Relaxed surfaces of Hg4S2TeSe (I-4)

Miller indices refer to the conventional cell with roughly a = 6.1 Å, c = 12.2 Å. A slab's termination, or an adsorbate's site, needn't be the most stable one. Unless it was free, the lattice is the bulk crystal's, which may come from another functional.

A (102) slab (20 Hg, 10 S, 5 Se and 5 Te atoms), relaxed in r2SCAN+rVV10 with the first 8 atoms held:
40
Lattice="6.1208 0 0 0 17.2789 0 0 0 23.1143" pbc="T T F"
Hg 4.74 6.452 11.45
Hg 4.534 2.267 11.453
S 0 4.286 11.524
S 0 8.606 11.524
Se 0 12.926 11.524
Hg 4.441 15.011 11.53
Te 0 17.245 11.524
Hg 4.648 10.694 11.665
Te 0.064 4.301 6.855
Se 6.096 17.162 6.998
S 0.103 8.54 7.14
S 0.096 13.088 7.101
Hg 5.433 10.816 7.508
Hg 4.865 2.055 7.761
Hg 4.861 6.548 7.79
Hg 4.866 15.025 7.896
Hg 1.506 0.012 9.126
Hg 1.487 13.003 9.246
Hg 1.363 4.164 9.302
Hg 1.418 8.616 9.339
Te 3.154 10.785 9.271
S 2.975 2.125 9.399
S 2.942 15.131 9.432
Se 2.931 6.392 9.482
Se 2.961 2.069 13.619
S 2.925 10.806 13.573
Hg 1.411 4.25 13.73
Te 3.103 6.459 13.744
Hg 1.403 8.69 13.712
S 2.989 15.042 13.666
Hg 1.435 12.955 13.814
Hg 1.497 17.104 13.952
Hg 4.989 2.144 15.217
Hg 4.759 10.735 15.218
Hg 4.912 15.189 15.268
Hg 5.303 6.364 15.508
S 6.086 0.003 15.94
S 0.135 4.144 15.945
Se 0.092 8.713 16.018
Te 0.033 12.915 16.208

A (110) slab (12 Hg, 6 S, 3 Se and 3 Te atoms), relaxed in r2SCAN+rVV10 with the first 8 atoms held:
24
Lattice="7.4772 0 0 -2.4666 7.0586 0 0 0 25.2918" pbc="T T F"
S 0 0 11.524
Te 2.505 3.529 11.524
Hg 2.56 6.324 11.458
Hg -0.115 2.556 11.589
Hg -1.222 6.095 13.541
Se 3.739 0 13.688
S -1.233 3.529 13.688
Hg 3.826 2.672 13.834
Te -2.404 7.007 6.866
S 2.471 3.568 7.066
Hg 0.311 2.54 7.778
Hg 2.71 5.941 7.814
Hg 3.661 2.617 9.064
Hg -1.312 6.33 9.326
S 3.663 0.061 9.414
Se 6.134 3.6 9.462
Te 7.439 0.033 15.801
S 2.448 3.565 15.844
Hg -0.049 2.845 15.887
Hg 2.356 6.137 16.006
Hg 4.006 2.4 17.418
Hg -0.79 5.902 17.602
S 3.797 0.011 18.13
Se -1.192 3.422 18.203

A (001) slab (12 Hg, 6 S, 3 Se and 3 Te atoms), relaxed in r2SCAN+rVV10 with the first 14 atoms held:
24
Lattice="6.1208 0 0 0 6.1208 0 0 0 32.5516" pbc="T T F"
Te 0 0 11.654
S 3.06 3.06 11.654
Hg 1.68 1.587 13.227
Hg 4.441 4.534 13.227
S 3.06 0 14.703
Se 0 3.06 14.703
Hg 4.648 1.381 16.178
Hg 1.473 4.74 16.178
S 0 0 17.751
Te 3.06 3.06 17.751
Hg 1.381 1.473 19.324
Hg 4.74 4.648 19.324
Se 3.06 0 20.8
S 0 3.06 20.8
Hg 1.521 1.545 8.358
Se 3.29 5.984 8.453
S 6.035 3.233 8.551
Hg 4.58 1.716 10.065
Hg 1.658 4.55 10.052
Hg 4.615 1.615 22.3
Hg 1.524 4.543 22.301
S 3.243 3.253 23.787
Hg 1.618 1.583 24.092
Te 5.865 5.879 24.079

A (114) slab (20 Hg, 10 S, 5 Se and 5 Te atoms), relaxed in r2SCAN+rVV10 with the first 16 atoms held:
40
Lattice="8.6562 0 0 4.3281 10.588 0 0 0 25.52" pbc="T T F"
Hg 10.674 6.197 10.835
Se 2.164 3.525 10.913
S 6.492 3.525 10.913
Hg 6.638 6.09 10.911
Hg 4.394 9.844 12.115
Te 4.328 7.05 12.159
S 8.656 7.05 12.159
Hg 8.591 9.605 12.283
Hg 6.346 2.659 13.328
Hg 2.31 2.552 13.403
S 6.492 10.574 13.405
Se 10.82 10.574 13.405
Hg 8.722 6.306 14.607
S 4.328 3.511 14.651
Te 8.656 3.511 14.651
Hg 4.263 6.067 14.775
Te 9.079 3.498 6.976
S 4.623 3.79 7.136
Hg 6.986 5.053 7.442
Hg 2.81 5.286 7.58
S 10.299 7.234 8.442
Se 5.827 7.11 8.455
Hg 7.297 9.065 8.911
Hg 11.776 9.052 8.982
Hg 4.296 2.943 9.474
Hg 8.522 2.664 9.571
S 0.425 0.046 9.697
Te 4.844 0.141 9.707
Se 6.473 7.246 15.814
S 10.829 7.234 15.803
Hg 6.47 10.283 15.918
Hg 10.971 10.222 16.01
Hg 4.367 2.491 17.15
Hg 6.544 5.328 17.332
Hg 10.789 5.446 17.326
S 4.41 10.493 17.296
Hg 8.665 2.412 17.383
Te 8.688 10.343 17.517
S 6.496 3.334 18.505
Se 2.218 3.407 18.624

A (100) slab (16 Hg, 8 S, 4 Se and 4 Te atoms), relaxed in r2SCAN+rVV10 with the first 12 atoms held:
32
Lattice="6.1208 0 0 0 12.1944 0 0 0 26.4092" pbc="T T F"
S 0 0 11.778
S 3.06 3.049 11.778
Te 0 6.097 11.778
Se 3.06 9.146 11.778
Hg 1.473 1.573 13.158
Hg 4.74 10.621 13.251
Hg 4.441 4.524 13.365
Hg 1.587 7.67 13.457
Te 3.06 0 14.838
Se 0 3.049 14.838
S 3.06 6.097 14.838
S 0 9.146 14.838
Hg 2.777 8.782 6.622
Hg 4.59 10.596 8.359
Te 2.786 0.306 8.502
Hg 4.605 4.503 8.508
S 2.93 6.135 8.629
Se 0.202 2.776 8.656
S 0.14 8.979 8.759
Hg 4.461 7.623 10.091
Hg 1.608 4.472 10.191
Hg 1.478 10.673 10.251
Hg 4.571 1.467 10.369
Hg 4.646 7.489 16.255
Hg 1.5 4.681 16.353
Hg 4.662 1.557 16.547
Hg 1.405 10.56 16.456
Se 2.473 8.506 17.849
S 3.208 3.261 17.861
S 6.072 12.127 17.994
Hg 1.597 1.588 18.054
Te 0.59 6.765 18.051

A (103) slab (32 Hg, 16 S, 8 Se and 8 Te atoms), relaxed in r2SCAN+rVV10 with the first 26 atoms held:
64
Lattice="11.4384 0 0 3.2753 11.7954 0 0 0 27.8045" pbc="T T F"
Se 10.607 0.231 11.363
Se 12.245 6.129 11.363
Hg 1.587 1.303 11.777
Hg 3.225 7.2 11.777
Te 4.888 4.995 12.209
Te 6.525 10.893 12.209
Hg 5.862 0.02 12.59
Hg 7.499 5.917 12.59
S 8.969 3.862 13.056
S 10.607 9.76 13.056
Hg 11.399 4.62 13.407
Hg 13.037 10.518 13.407
S 1.612 2.728 13.902
S 3.25 8.626 13.902
Hg 3.953 3.607 14.449
Hg 5.591 9.505 14.449
Se 5.694 1.595 14.749
Se 7.332 7.493 14.749
Hg 8.112 2.667 15.163
Hg 9.75 8.565 15.163
Te 9.775 0.462 15.595
Te 11.413 6.359 15.595
Hg 0.949 1.384 15.976
Hg 2.586 7.282 15.976
S 4.056 5.226 16.442
S 5.694 11.124 16.442
S 11.39 0.621 7.218
Hg 5.38 11.689 7.705
Se 7.473 10.361 7.768
Se 5.834 4.664 7.864
Te 9.8 3.398 8.45
Te 11.359 9.355 8.473
Hg 4.724 6.673 8.657
Hg 13.49 11.009 8.807
Hg 9.551 11.37 9.063
Hg 8.218 5.439 9.152
S 2.474 2.346 9.603
Hg 12.14 4.085 9.698
S 3.913 8.617 9.695
Hg 4.744 3.328 9.929
Hg 6.435 9.286 9.969
S 6.535 1.478 10.583
S 8.161 7.406 10.618
Hg 10.67 8.316 10.934
Hg 9.028 2.321 10.958
Hg 4.764 0.26 16.905
Hg 6.422 6.259 16.908
S 8.163 4.242 17.193
S 9.696 9.983 17.29
Hg 10.636 4.78 17.791
Hg 12.068 10.878 17.806
Hg 3.272 3.471 18.066
Se 2.641 9.001 18.079
Se 12.203 2.801 18.257
Hg 7.35 2.458 18.673
Hg 8.894 8.147 18.799
Hg 5.443 10.118 18.927
Hg 12.349 7.633 19.128
Te 6.296 7.552 19.348
Te 4.845 1.641 19.352
S 8.664 0.56 19.88
S 10.472 6.462 19.863
Hg 11.012 0.469 20.1
S 1.81 0.059 20.579

A (231) slab (28 Hg, 14 S, 7 Se and 7 Te atoms), relaxed in r2SCAN+rVV10 with the first 21 atoms held:
56
Lattice="7.4772 0 0 -2.428 18.1695 0 0 0 25.6972" pbc="T T F"
Hg -0.016 9.647 10.889
S 5.011 8.917 11.001
Hg 1.223 17.086 11.075
S -1.195 16.288 11.421
Hg 5.125 6.419 11.546
Te 2.505 5.49 11.842
Hg -1.206 13.832 12.174
Se 3.777 12.861 12.262
Hg 2.451 2.791 12.571
S 0 2.062 12.682
Hg 3.69 10.231 12.757
S 1.272 9.433 13.103
Hg -2.313 17.733 13.228
Te 2.544 16.804 13.523
Se 6.244 6.005 13.943
Hg 1.26 6.976 13.856
Hg 2.489 14.105 14.252
Hg 6.157 3.375 14.438
S 0.039 13.376 14.364
S 3.739 2.577 14.784
Hg 0.153 10.878 14.909
Se -1.39 15.303 6.988
S 2.524 4.595 7.491
S 3.554 11.829 7.88
Te 7.207 1.145 8.042
Hg 0.827 15.542 7.975
Hg 5.683 12.979 8.197
Hg 4.609 4.814 8.51
Hg 2.074 2.398 8.668
Se 1.122 8.646 8.659
Hg 3.457 9.69 9.212
Hg -2.153 16.875 9.177
S 2.718 15.779 9.335
Hg 1.485 6.215 9.361
S 6.515 4.958 9.841
Hg 2.742 13.193 9.891
Te 0.039 12.379 10.132
Hg 6.386 2.292 10.441
Se 3.718 1.56 10.522
Te 5.094 9.597 15.112
Se -1.04 16.924 15.43
Hg 3.648 0.135 15.64
Hg 2.04 4.073 16.059
S 2.511 6.521 16.055
Hg 3.518 11.386 16.386
Hg 4.878 6.71 16.482
S 3.696 13.876 16.461
Hg 7.366 0.407 16.639
Hg -1.301 14.142 16.588
Te -0.253 3.076 17.071
Se 1.164 10.729 17.377
Hg 0.474 8.349 17.45
S 2.612 18.101 17.719
S -0.761 6.414 17.945
Hg 1.707 15.935 18.087
Te 0.19 13.954 18.817

A (321) slab (28 Hg, 14 S, 7 Se and 7 Te atoms), relaxed in r2SCAN+rVV10 with the first 21 atoms held:
56
Lattice="7.4772 0 0 2.428 18.1695 0 0 0 25.6717" pbc="T T F"
Hg 7.285 18.099 10.661
Se 3.7 9.768 10.913
S 4.972 2.397 11.334
Hg 8.683 10.669 11.285
Hg 2.521 3.095 11.572
S 8.672 13.195 11.754
Hg 6.254 14.063 11.816
Te 2.467 5.824 12.174
Hg 7.324 6.785 12.343
Se 6.167 16.623 12.595
S 7.439 9.252 13.015
Hg 3.673 17.524 12.966
Hg 4.988 9.95 13.254
S 1.233 1.881 13.435
Hg 6.292 2.749 13.498
Te 4.933 12.68 13.856
Hg 2.313 13.641 14.024
Se 6.205 5.309 14.276
Hg 3.711 6.21 14.647
S 2.428 16.108 14.696
Hg 7.454 16.806 14.935
Te 4.858 3.031 6.821
Hg 3.293 4.982 7.527
Se 8.262 13.656 7.62
S 2.367 7.123 7.992
Hg 6.932 15.636 8.181
S 6.234 17.9 8.35
Te 7.709 10.303 8.619
Hg 6.213 3.263 9.138
Hg 7.493 7.651 9.077
Se 1.34 2.973 9.211
Hg 1.549 0.388 9.262
Hg 2.496 13.994 9.426
Hg 5.416 11.353 9.592
S 4.937 13.783 9.644
Hg 3.841 7.201 10.011
S 6.083 6.019 10.225
Te 2.345 16.842 10.581
S 3.744 8.749 15.214
Hg 8.64 9.361 15.217
Te 4.994 1.393 15.576
Hg 2.271 2.197 15.692
Se 8.329 12.151 15.765
S 2.277 4.783 16.351
Hg 5.855 13.484 16.362
Hg 4.008 16.836 16.473
Hg 7.206 5.889 16.624
Hg 5.359 9.56 16.965
S 6.24 15.815 16.988
Hg 2.834 11.995 17.172
Hg 6.79 2.099 17.537
Hg 4.189 4.551 17.67
Te 7.722 8.374 17.658
Se 1.516 0.877 17.891
S 4.933 11.761 18.174
S 6.303 4.339 18.626

A (101) slab (24 Hg, 12 S, 6 Se and 6 Te atoms), relaxed in r2SCAN+rVV10 with the first 22 atoms held:
48
Lattice="6.1208 0 0 0 13.6443 0 0 0 30.6712" pbc="T T F"
Te 0 2.703 11.887
Te 3.06 9.526 11.887
Hg 4.441 0.586 12.6
Hg 1.381 7.408 12.6
Se 3.06 5.428 13.255
Se 0 12.25 13.255
Hg 1.587 3.356 14.094
Hg 4.648 10.178 14.094
S 3.06 1.331 14.623
S 0 8.153 14.623
Hg 4.74 6.086 15.234
Hg 1.68 12.908 15.234
S 0 4.055 15.99
S 3.06 10.877 15.99
Hg 4.534 2.117 16.562
Hg 1.473 8.939 16.562
Te 3.06 6.78 17.358
Te 0 13.602 17.358
Hg 1.381 4.662 18.071
Hg 4.441 11.484 18.071
Se 3.06 2.682 18.725
Se 0 9.504 18.725
Se 0.209 0.897 7.558
Se 3.233 7.826 7.689
Hg 1.563 9.509 8.239
S 3.112 4.013 8.906
Hg 4.526 0.294 9.062
S 5.977 10.893 9.054
Hg 1.803 6.079 9.193
Hg 1.329 2.284 9.366
Hg 4.739 8.733 9.788
S 6.017 6.664 10.61
S 2.805 0.096 10.687
Hg 1.347 11.609 11.025
Hg 4.222 4.509 11.067
Hg 1.418 0.822 19.605
Hg 4.626 7.453 19.579
S 5.905 5.253 19.984
S 2.997 12.278 20.054
Hg 1.578 10.222 20.771
Hg 4.37 3.097 21.052
S 2.875 8.047 21.402
Hg 4.919 12.965 21.438
S 0.092 1.396 21.63
Hg 1.451 5.021 21.684
Hg 4.519 9.381 22.415
Te 0.21 11.113 23.117
Te 3.34 4.253 23.286

A (101) slab (32 Hg, 16 S, 8 Se and 8 Te atoms), relaxed in r2SCAN+rVV10 with the first 22 atoms held:
64
Lattice="6.1208 0 0 0 13.6443 0 0 0 36.1416" pbc="T T F"
S 3.06 1.331 14.623
S 0 8.153 14.623
Hg 4.74 6.086 15.234
Hg 1.68 12.908 15.234
S 0 4.055 15.99
S 3.06 10.877 15.99
Hg 4.534 2.117 16.562
Hg 1.473 8.939 16.562
Te 3.06 6.78 17.358
Te 0 13.602 17.358
Hg 1.381 4.662 18.071
Hg 4.441 11.484 18.071
Se 3.06 2.682 18.725
Se 0 9.504 18.725
Hg 1.587 0.61 19.565
Hg 4.648 7.432 19.565
S 0 5.407 20.093
S 3.06 12.229 20.093
Hg 4.74 3.34 20.704
Hg 1.68 10.162 20.704
S 0 1.309 21.461
S 3.06 8.132 21.461
Se 0.366 0.681 7.514
Se 3.275 7.841 7.736
Hg 1.581 9.499 8.282
Hg 1.703 2.334 8.781
S 3.317 4.102 8.988
S 5.983 10.856 9.115
Hg 4.727 0.245 9.15
Hg 1.873 6.094 9.252
Hg 4.758 8.689 9.907
S 6.032 6.589 10.619
S 2.941 0.168 10.709
Hg 1.46 11.753 10.932
Hg 4.314 4.324 11.358
Te 0.225 2.533 11.649
Te 3.029 9.571 11.908
Hg 1.356 7.445 12.564
Hg 4.578 0.62 12.724
Se 0.061 12.198 13.23
Se 2.999 5.414 13.317
Hg 1.445 3.292 14.022
Hg 4.664 10.197 14.116
Hg 1.481 6.179 22.047
Hg 4.562 12.975 22.038
Te 3.032 4.003 22.811
Te 0.03 10.837 22.856
Hg 1.34 1.875 23.575
Hg 4.336 8.797 23.554
Se 3.177 0.034 24.25
Se 6.099 6.844 24.193
Hg 4.626 4.772 24.968
Hg 1.472 11.858 25.028
S 5.918 2.572 25.481
S 2.987 9.594 25.561
Hg 1.569 7.513 26.24
Hg 4.468 0.407 26.645
S 2.871 5.336 26.825
Hg 4.949 10.252 26.903
S 0.15 12.311 27.098
Hg 1.493 2.373 27.155
Hg 4.51 6.654 27.863
Te 0.197 8.381 28.594
Te 3.346 1.599 28.8

A (321) slab (28 Hg, 14 S, 7 Se and 7 Te atoms), relaxed in r2SCAN+rVV10 with the first 21 atoms held:
56
Lattice="7.4772 0 0 2.428 18.1695 0 0 0 25.7778" pbc="T T F"
Hg 6.217 3.814 10.864
S 4.933 13.711 10.913
Hg 2.482 14.409 11.152
S 6.205 6.34 11.334
Hg 3.787 7.207 11.396
Te 2.428 17.139 11.754
Hg 7.285 18.099 11.922
Se 3.7 9.768 12.174
Hg 8.683 10.669 12.546
S 4.972 2.397 12.595
Hg 2.521 3.095 12.833
S 8.672 13.195 13.015
Hg 6.254 14.063 13.077
Te 2.467 5.824 13.435
Hg 7.324 6.785 13.604
Se 6.167 16.623 13.856
Hg 3.673 17.524 14.227
S 7.439 9.252 14.276
Hg 4.988 9.95 14.515
S 1.233 1.881 14.696
Hg 6.292 2.749 14.759
Se 5.788 6.879 7.193
S 9.524 17.311 7.634
Hg 4.593 8.923 7.762
S 3.774 11.126 8.022
Hg 5.867 1.072 8.211
Te 5.145 3.61 8.236
Se 8.877 14.048 8.733
Hg 7.638 6.94 8.875
Hg 8.935 11.48 9.016
Hg 3.894 17.636 9.043
S 2.54 6.669 9.219
Hg 2.696 4.136 9.416
Hg 6.754 15.122 9.6
S 6.206 17.553 9.654
Hg 5.051 11.266 10.248
Te 7.349 9.733 10.268
Se 1.127 2.528 10.632
Hg 2.362 13.406 15.219
Te 5.083 12.678 15.256
Se 6.149 5.367 15.553
Hg 3.553 6.067 15.945
S 2.229 16.031 15.898
Hg 7.266 17.348 16.116
S 3.459 8.717 16.253
Hg 2.75 2.669 16.499
Hg 8.339 9.854 16.545
Te 5.223 1.637 17.164
Hg 6.906 13.612 17.246
Hg 4.15 15.904 17.21
Hg 7.895 5.868 17.368
Se 9.006 12.208 17.461
Hg 5.282 8.574 17.721
S 2.559 4.781 17.887
S 6.262 15.795 18.189
Te 7.605 8.269 18.857

A (233) slab (28 Hg, 14 S, 7 Se and 7 Te atoms), relaxed in r2SCAN+rVV10 with the first 20 atoms held:
56
Lattice="11.4384 0 0 4.8625 12.7485 0 0 0 24.9627" pbc="T T F"
S 1.612 3.748 10.655
Se 8.969 2.388 11.046
Hg 12.337 6.187 10.955
Hg 8.013 4.872 11.344
Te 4.888 1.029 11.438
Hg 4.003 3.678 11.567
S 5.669 12.418 11.829
Hg 11.498 2.128 11.886
S 13.026 11.059 12.221
Hg 7.45 0.75 12.521
Se 8.944 9.7 12.613
Hg 7.988 12.183 12.91
Te 4.862 8.34 13.004
Hg 15.416 10.989 13.133
S 12.219 6.981 13.396
Hg 11.473 9.439 13.453
S 8.138 5.622 13.788
Hg 7.424 8.061 14.088
Se 4.056 4.262 14.179
Hg 3.1 6.746 14.477
S 10.666 3.01 7.128
S 6.563 1.948 7.378
Se 2.565 0.385 7.729
Te 14.632 11.668 7.981
Hg 8.871 1.424 8.44
Hg 10.156 4.909 8.372
Hg 1.271 2.42 8.46
Hg 5.05 0.245 8.634
S 10.689 10.612 8.708
Hg 6.041 3.703 8.789
S 6.412 9.258 8.933
Hg 5.678 11.728 9.175
Se 13.72 7.667 9.297
Hg 8.665 9.712 9.6
Hg 13.019 10.202 9.706
Te 9.653 6.791 10.103
Hg 4.638 8.101 10.178
S 5.614 5.328 10.424
Te 11.349 3.157 14.57
S 7.424 1.783 14.944
Hg 2.413 2.3 14.999
Hg 10.43 6.017 14.961
Hg 9.793 1.03 15.341
Hg 6.489 4.39 15.311
S 3.627 0.199 15.459
Hg 11.357 12.437 15.68
Se 15.715 11.528 15.858
Hg 7.432 10.935 16.13
Hg 13.953 9.773 16.422
Te 11.164 9.904 16.368
S 6.664 8.756 16.625
S 14.054 7.311 16.971
Se 10.826 6.572 17.422
Hg 8.47 7.282 17.374
Hg 4.687 6.375 17.548
Te 6.763 4.858 18.027

A (323) slab (28 Hg, 14 S, 7 Se and 7 Te atoms), relaxed in r2SCAN+rVV10 with the first 21 atoms held:
56
Lattice="11.4384 0 0 -4.8625 12.7485 0 0 0 24.8668" pbc="T T F"
Hg -0.678 10.779 10.44
Te -1.612 8.156 10.688
Hg 6.601 11.916 10.758
S 5.744 9.515 11.079
Hg 7.189 0.591 11.289
S 1.663 10.875 11.471
Hg 3.289 2.026 11.829
Se -2.419 12.234 11.862
Hg -0.703 3.468 12.007
Te 9.801 0.845 12.254
Hg 6.576 4.605 12.325
S 5.719 2.204 12.646
Hg 2.302 6.029 12.855
S 1.638 3.563 13.037
Se 8.995 4.923 13.429
Hg -1.599 7.463 13.396
Hg 5.848 8.905 13.573
Te 4.913 6.282 13.821
Hg 1.688 10.043 13.891
S 0.831 7.641 14.212
Hg -2.586 11.466 14.422
Se 7.187 8.942 6.925
Te 3.054 10.097 7.225
Hg -2.289 10.329 7.374
Hg 5.37 11.259 7.475
S -0.199 11.242 7.92
S -4.27 12.704 8.227
Hg 4.804 0.941 8.396
Se 7.449 1.134 8.544
Hg -0.266 2.096 8.774
Te 2.938 2.778 9
Hg 7.286 3.511 9.129
S -1.243 4.16 9.417
Hg 7.308 8.353 9.441
Hg 4.132 5.124 9.637
Hg 0.209 6.094 9.818
S 6.558 5.649 9.873
Hg 3.398 9.852 9.897
Se 2.493 7.031 10.327
S -3.269 8.942 14.641
Se 4.201 10.602 14.787
Hg 5.607 1.223 15.128
Hg 9.968 0.696 15.46
Hg 1.631 2.68 15.643
Te -0.049 11.374 15.608
S 0.834 0.229 15.817
Hg 8.831 4.003 16.043
S 7.924 1.668 16.175
Hg 7.693 7.318 16.268
Hg 1.208 6.319 16.366
Hg 3.773 8.804 16.402
Hg 4.855 5.123 16.53
Se 4.037 2.722 16.656
Te -0.12 4.18 17.271
S 7.207 5.486 17.565
S 3.269 6.95 17.709
